Relaxed structures: P42/nmc ZrO2(100) on Fm-3m GeTe(110)

4 cells of ZrO2(100) on 3 of GeTe(110), with [010] along [1-1-2]; the film is strained by +1.2% and −1.0% in the plane and −0.2% along its normal. The learned potential PET-MAD placed the film on the substrate, for up to three pairs of terminations. DFT then relaxed up to 6 Å on each side of the interface, with the rest of the substrate held and the rest of the film rigid, and the same atoms of each slab alone.

The interface (33 Ge, 88 O, 33 Te and 44 Zr atoms), relaxed in r2SCAN+rVV10:
198
Lattice="4.2036 5.9447 0 -8.4071 5.9447 0 0 0 56" pbc="T T F"
Te 0.003 2.885 7.111
Te -4.201 8.83 7.111
Te 0.002 8.83 7.111
Ge 0.003 0.172 7.404
Ge -4.2 6.117 7.404
Ge 0.003 6.117 7.404
Ge -2.098 3.04 8.999
Ge 2.106 3.04 8.999
Ge -2.098 8.985 8.999
Te -6.303 5.878 9.241
Te -2.099 5.878 9.241
Te 2.104 5.878 9.241
Te 0 2.919 11.442
Te -4.204 8.864 11.442
Te 0 8.864 11.442
Ge 0.002 0.193 11.524
Ge -4.202 6.138 11.524
Ge 0.002 6.138 11.524
Ge -2.102 2.972 13.477
Ge 2.102 2.972 13.477
Te -6.305 5.945 13.477
Te -2.102 5.945 13.477
Te 2.102 5.945 13.477
Ge -2.102 8.917 13.477
Ge 0 0 15.579
Te -4.204 2.972 15.579
Te 0 2.972 15.579
Ge -4.204 5.945 15.579
Ge 0 5.945 15.579
Te -4.204 8.917 15.579
Ge -2.102 2.972 17.681
Ge 2.102 2.972 17.681
Te -6.305 5.945 17.681
Te -2.102 5.945 17.681
Te 2.102 5.945 17.681
Ge -2.102 8.917 17.681
Ge 0 0 19.783
Te -4.204 2.972 19.783
Te 0 2.972 19.783
Ge -4.204 5.945 19.783
Ge 0 5.945 19.783
Te -4.204 8.917 19.783
Ge -2.102 2.972 21.884
Ge 2.102 2.972 21.884
Te -6.305 5.945 21.884
Te -2.102 5.945 21.884
Te 2.102 5.945 21.884
Ge -2.102 8.917 21.884
Ge -0.008 6.163 23.844
Ge -0.117 0.191 23.946
Ge -4.127 6.14 23.925
Te -4.177 8.894 23.873
Te 0.004 8.896 23.948
Te -0.056 2.959 23.954
Te -2.147 5.927 26.03
Ge -2.11 3.138 26.088
Te 2.196 5.952 26.146
Ge -6.144 9.088 26.13
Ge -2.082 8.954 26.334
Te -6.258 5.888 26.407
Ge -0.083 0.379 28.022
Te 0.148 3.046 27.967
Ge -4.013 6.192 28.005
Te -4.225 8.89 28.079
Te -0.066 8.822 28.243
Ge -0.259 6.087 29.191
O 1.137 5.616 30.391
O -1.179 6.59 30.753
O -7.42 7.07 30.826
O -1.096 2.444 30.906
O -5.313 5.499 30.866
Zr 0.941 3.235 30.967
O -3.246 4.121 30.986
Zr 3.063 6.328 30.976
O -3.011 8.389 30.997
Zr -1.174 9.426 31.011
O -5.42 9.973 30.983
Zr -3.331 6.271 31.105
Zr -2.204 3.297 32.484
O -0.172 4.194 32.469
Zr -6.466 6.33 32.495
Zr -4.293 9.259 32.512
O 4.007 5.672 32.644
Zr -0.125 6.273 32.633
O 1.82 7.037 32.605
O -0.303 8.499 32.579
O -4.463 7.108 32.677
O -6.56 8.534 32.697
O -2.341 10.148 32.705
O -2.305 5.636 32.769
O -0.847 2.358 34.395
O -3.007 3.74 34.412
O 1.207 5.314 34.439
O -5.067 9.809 34.423
Zr 1.022 3.237 34.487
O -5.042 5.312 34.533
Zr 3.118 6.222 34.472
Zr -3.229 6.254 34.515
O -7.183 6.789 34.459
O -0.843 6.845 34.45
O -2.962 8.292 34.491
Zr -1.086 9.214 34.472
Zr -2.118 3.227 36.23
O -0.239 4.129 36.231
O -2.334 5.614 36.23
Zr -6.322 6.199 36.23
Zr -0.016 6.199 36.23
O -4.443 7.101 36.231
O 1.862 7.101 36.231
O -6.537 8.587 36.23
O -0.232 8.587 36.23
Zr -4.22 9.171 36.23
O -2.341 10.074 36.231
O -4.436 11.559 36.23
O -0.856 2.33 38.025
Zr 1.024 3.23 38.024
O -2.962 3.819 38.025
O -5.059 5.302 38.025
O 1.246 5.302 38.025
Zr -3.179 6.202 38.024
Zr 3.126 6.202 38.024
O -7.166 6.792 38.025
O -0.861 6.791 38.025
O -2.957 8.274 38.025
Zr -1.077 9.175 38.024
O -5.064 9.764 38.025
Zr -2.118 3.227 39.818
O -0.239 4.129 39.819
O -2.334 5.614 39.818
Zr -6.322 6.199 39.818
Zr -0.016 6.199 39.818
O -4.443 7.101 39.819
O 1.862 7.101 39.819
O -6.537 8.587 39.818
O -0.232 8.587 39.818
Zr -4.22 9.171 39.818
O -2.341 10.074 39.819
O -4.436 11.559 39.818
O -0.856 2.33 41.613
Zr 1.024 3.23 41.612
O -2.962 3.819 41.612
O -5.059 5.302 41.613
O 1.246 5.302 41.613
Zr -3.179 6.202 41.612
Zr 3.126 6.202 41.612
O -7.166 6.792 41.612
O -0.861 6.791 41.612
O -2.957 8.274 41.613
Zr -1.077 9.175 41.612
O -5.064 9.764 41.612
Zr -2.118 3.227 43.405
O -0.239 4.129 43.406
O -2.334 5.614 43.405
Zr -6.322 6.199 43.405
Zr -0.016 6.199 43.405
O -4.443 7.101 43.406
O 1.862 7.101 43.406
O -6.537 8.587 43.405
O -0.232 8.587 43.405
Zr -4.22 9.171 43.405
O -2.341 10.074 43.406
O -4.436 11.559 43.405
O -0.833 2.317 45.087
Zr 0.978 3.263 45.093
O -5.036 5.289 45.087
O 1.269 5.289 45.087
Zr -3.225 6.235 45.093
Zr 3.08 6.235 45.093
O -2.934 8.262 45.087
Zr -1.124 9.208 45.093
O -2.943 3.82 45.234
O -7.147 6.793 45.234
O -0.841 6.793 45.234
O -5.045 9.765 45.234
O 1.725 2.744 47.002
O -0.406 4.249 47.024
O -2.478 5.717 47.002
O 3.827 5.717 47.002
O -4.61 7.221 47.024
O 1.695 7.221 47.024
O -0.377 8.689 47.002
O -2.508 10.194 47.024
Zr -2.425 3.447 47.268
Zr -6.629 6.419 47.268
Zr -0.324 6.419 47.268
Zr -4.527 9.392 47.268
Zr 0.689 3.474 48.553
Zr -3.515 6.447 48.553
Zr 2.791 6.446 48.553
Zr -1.413 9.419 48.553
O 0.716 1.228 48.825
O -3.487 4.2 48.825
O 2.818 4.2 48.825
O -1.385 7.172 48.825
O -1.272 2.631 48.873
O -5.475 5.603 48.873
O 0.83 5.603 48.873
O -3.374 8.576 48.873

The strained slab of P42/nmc ZrO2(100) alone (88 O and 44 Zr atoms), relaxed in r2SCAN+rVV10:
132
Lattice="4.2036 5.9447 0 -8.4071 5.9447 0 0 0 32" pbc="T T F"
O 0.733 1.214 7.008
O -1.258 2.621 6.962
O -3.471 4.186 7.008
O 2.834 4.186 7.008
O -5.462 5.593 6.962
O 0.843 5.593 6.962
O -1.369 7.159 7.008
O -3.36 8.566 6.962
Zr 0.714 3.456 7.271
Zr -3.49 6.428 7.271
Zr 2.816 6.428 7.271
Zr -1.388 9.4 7.271
Zr -2.401 3.429 8.56
Zr -6.604 6.401 8.56
Zr -0.299 6.401 8.56
Zr -4.502 9.373 8.56
O 1.76 2.717 8.813
O -0.372 4.223 8.81
O -2.444 5.689 8.813
O 3.862 5.689 8.813
O -4.576 7.196 8.81
O 1.729 7.196 8.81
O -0.342 8.661 8.813
O -2.474 10.168 8.81
O -2.938 3.811 10.585
O -7.141 6.784 10.585
O -0.836 6.783 10.585
O -5.04 9.756 10.585
O -0.825 2.312 10.725
Zr 0.993 3.254 10.717
O -5.029 5.284 10.725
O 1.277 5.284 10.725
Zr -3.211 6.227 10.717
Zr 3.095 6.227 10.717
O -2.927 8.257 10.725
Zr -1.109 9.199 10.717
Zr -2.103 3.215 12.411
O -0.224 4.117 12.412
O -2.318 5.602 12.411
Zr -6.306 6.187 12.411
Zr -0.001 6.187 12.411
O -4.427 7.089 12.412
O 1.878 7.089 12.412
O -6.522 8.575 12.411
O -0.217 8.575 12.411
Zr -4.205 9.159 12.411
O -2.326 10.062 12.412
O -4.42 11.547 12.411
O -0.84 2.318 14.206
Zr 1.04 3.218 14.205
O -2.947 3.807 14.206
O -5.043 5.29 14.206
O 1.262 5.29 14.206
Zr -3.164 6.19 14.205
Zr 3.142 6.19 14.205
O -7.15 6.779 14.206
O -0.845 6.779 14.206
O -2.942 8.262 14.206
Zr -1.062 9.162 14.205
O -5.049 9.752 14.206
Zr -2.103 3.215 15.999
O -0.224 4.117 16
O -2.318 5.602 15.999
Zr -6.306 6.187 15.999
Zr -0.001 6.187 15.999
O -4.427 7.089 16
O 1.878 7.089 16
O -6.522 8.575 15.999
O -0.217 8.575 15.999
Zr -4.205 9.159 15.999
O -2.326 10.062 16
O -4.42 11.547 15.999
O -0.84 2.318 17.794
Zr 1.04 3.218 17.793
O -2.947 3.807 17.794
O -5.043 5.29 17.794
O 1.262 5.29 17.794
Zr -3.164 6.19 17.793
Zr 3.142 6.19 17.793
O -7.15 6.779 17.794
O -0.845 6.779 17.794
O -2.942 8.262 17.794
Zr -1.062 9.162 17.793
O -5.049 9.752 17.794
Zr -2.103 3.215 19.587
O -0.224 4.117 19.588
O -2.318 5.602 19.587
Zr -6.306 6.187 19.587
Zr -0.001 6.187 19.587
O -4.427 7.089 19.588
O 1.878 7.089 19.588
O -6.522 8.575 19.587
O -0.217 8.575 19.587
Zr -4.205 9.159 19.587
O -2.326 10.062 19.588
O -4.42 11.547 19.587
O -0.817 2.305 21.269
Zr 0.994 3.251 21.274
O -5.021 5.277 21.269
O 1.285 5.277 21.269
Zr -3.21 6.223 21.274
Zr 3.095 6.223 21.274
O -2.919 8.25 21.269
Zr -1.108 9.196 21.274
O -2.928 3.808 21.416
O -7.131 6.78 21.416
O -0.826 6.78 21.416
O -5.029 9.753 21.416
O 1.741 2.732 23.184
O -0.391 4.237 23.206
O -2.463 5.705 23.184
O 3.843 5.705 23.184
O -4.594 7.209 23.206
O 1.711 7.209 23.206
O -0.361 8.677 23.184
O -2.493 10.181 23.206
Zr -2.41 3.435 23.45
Zr -6.613 6.407 23.45
Zr -0.308 6.407 23.45
Zr -4.512 9.38 23.45
Zr 0.705 3.462 24.734
Zr -3.499 6.434 24.734
Zr 2.806 6.434 24.734
Zr -1.397 9.407 24.734
O 0.732 1.215 25.007
O -3.471 4.188 25.007
O 2.834 4.188 25.007
O -1.37 7.16 25.007
O -1.256 2.619 25.054
O -5.46 5.591 25.054
O 0.846 5.591 25.054
O -3.358 8.563 25.054
